Relaxed crystal structures

Zr3Ag4 (I4/mmm), relaxed in r2SCAN:
{"group": "I4/mmm", "cell": {"a": 3.508, "c": 22.232}, "sites": [["Zr", "2a", 0, 0, 0], ["Zr", "4e", 0, 0, 0.2927], ["Ag", "4e", 0, 0, 0.1358], ["Ag", "4e", 0, 0, 0.4293]]}

ZrNi4Sn (F-43m), no spin, relaxed in r2SCAN:
{"group": "F-43m", "cell": {"a": 6.864}, "sites": [["Zr", "4a", 0, 0, 0], ["Ni", "16e", 0.6253, 0.6253, 0.6253], ["Sn", "4c", 0.25, 0.25, 0.25]]}
